Cubic K4TiSe4 from first principles

This crystal was built from Cs4TiSe4 (P-43m; itself a randomly generated crystal) by replacing Cs by K.

PBEsol: plane-wave DFT (VASP), gave the structure
HSE06: hybrid DFT (VASP), at the PBEsol geometry
PET-OMAD-S: machine-learned potential, relaxed for itself

The crystal is cubic (P-43m). Its primitive cell in POSCAR format:
K4TiSe4
1.0
6.5989 0 0
0 6.5989 0
0 0 6.5989
Ti Se K
1 4 4
Direct
0.5 0.5 0.5
0.7093 0.7093 0.2907
0.2907 0.2907 0.2907
0.2907 0.7093 0.7093
0.7093 0.2907 0.7093
0.214 0.786 0.214
0.786 0.214 0.214
0.214 0.214 0.786
0.786 0.786 0.786

At 0 K, PBEsol finds no imaginary vibration at the zone centre.

Property | Method and value
Band gap (eV) | PBEsol gives 2.09, HSE06 gives 3.11
Formation energy (eV/atom) | PBEsol gives −1.165, PET-OMAD-S gives −1.171
Volume per atom (Å³) | PBEsol gives 31.93, PET-OMAD-S gives 31.90
Mean static permittivity | PBEsol gives 7.9
Bulk modulus (GPa) | PBEsol gives 18, PET-OMAD-S gives 17
Harmonic-mean hole mass (m_e) | PBEsol gives 2.99
Mean electronic permittivity | PBEsol gives 4.04
Shear modulus (GPa) | PBEsol gives 9, PET-OMAD-S gives 9
Highest TO phonon at Γ (cm⁻¹) | PBEsol gives 335, PET-OMAD-S gives 333

In PBEsol the gap is indirect; the valence edge is mainly Se p; the conduction edge is mainly Ti d.

Computing times, on virtual CPUs of a shared server
Method | k-points | One run
PBEsol (VASP) | 4×4×4 | 81 s on 1 CPU
HSE06 (VASP) | 2×2×2 | 3.8 min on 1 CPU
PET-OMAD-S | n/a | under 1 s on 1 CPU
One run is the wall time to compute the 9-atom cell from scratch, at fixed geometry with those k-points, plus any analysis of its bands, orbitals and charges, which differs between methods.